Relaxed structures from a DFT study of the reaction NH* → H* + N* on Rh(111) precovered with 6.0 NH per nm²

They can include metastable forms and reference structures, such as a clean host or a free molecule. Learned potentials proposed many of the starting structures, and made any amorphous part.

A slab (H6N6Rh64), relaxed in rev-vdW-DF2 with the first 32 atoms held:
76
Lattice="10.7803 0 0 -5.3901 9.336 0 0 0 22.5" pbc="T T F"
Rh 0 1.556 6
Rh 2.695 1.556 6
Rh 5.39 1.556 6
Rh 8.085 1.556 6
Rh -1.347 3.89 6
Rh 1.347 3.89 6
Rh 4.043 3.89 6
Rh 6.738 3.89 6
Rh -2.695 6.224 6
Rh 0 6.224 6
Rh 2.695 6.224 6
Rh 5.39 6.224 6
Rh -4.043 8.558 6
Rh -1.348 8.558 6
Rh 1.348 8.558 6
Rh 4.043 8.558 6
Rh 1.347 0.778 8.2
Rh 4.043 0.778 8.2
Rh 6.738 0.778 8.2
Rh 9.433 0.778 8.2
Rh 0 3.112 8.2
Rh 2.695 3.112 8.2
Rh 5.39 3.112 8.2
Rh 8.085 3.112 8.2
Rh -1.347 5.446 8.2
Rh 1.347 5.446 8.2
Rh 4.043 5.446 8.2
Rh 6.738 5.446 8.2
Rh -2.695 7.78 8.2
Rh 0 7.78 8.2
Rh 2.695 7.78 8.2
Rh 5.39 7.78 8.2
Rh 0.006 0.012 10.375
Rh 2.696 0.013 10.365
Rh 5.384 0.002 10.379
Rh 8.084 0.005 10.361
Rh 1.349 2.345 10.39
Rh 4.045 2.329 10.356
Rh 6.745 2.334 10.402
Rh 9.431 2.333 10.372
Rh -2.695 4.669 10.363
Rh -0.014 4.657 10.375
Rh 2.695 4.659 10.364
Rh 5.398 4.658 10.358
Rh -4.038 7.006 10.372
Rh -1.347 6.994 10.378
Rh 1.342 7.008 10.369
Rh 4.041 7 10.351
Rh 5.298 6.209 12.523
Rh 4.092 8.492 12.517
Rh 0.051 1.527 12.587
Rh 2.681 1.594 12.611
Rh 1.344 3.921 12.607
Rh 4.085 3.906 12.611
Rh 6.724 3.96 12.568
Rh 0.054 6.235 12.601
Rh 2.709 6.252 12.621
Rh -1.363 8.523 12.584
Rh -4.067 8.583 12.631
Rh 1.335 8.572 12.597
Rh 8.108 1.499 12.718
Rh 5.383 1.554 12.726
Rh -1.368 3.884 12.736
Rh -2.7 6.262 12.719
N 6.731 0.698 13.907
N -1.226 2.243 13.874
N 3.971 2.396 13.867
N 7.985 4.678 13.884
N 1.382 5.469 13.852
N -2.715 7.881 13.878
H 6.724 0.638 14.932
H -1.202 2.231 14.901
H 3.925 2.442 14.892
H 7.938 4.629 14.909
H 1.377 5.484 14.878
H -2.698 7.928 14.903
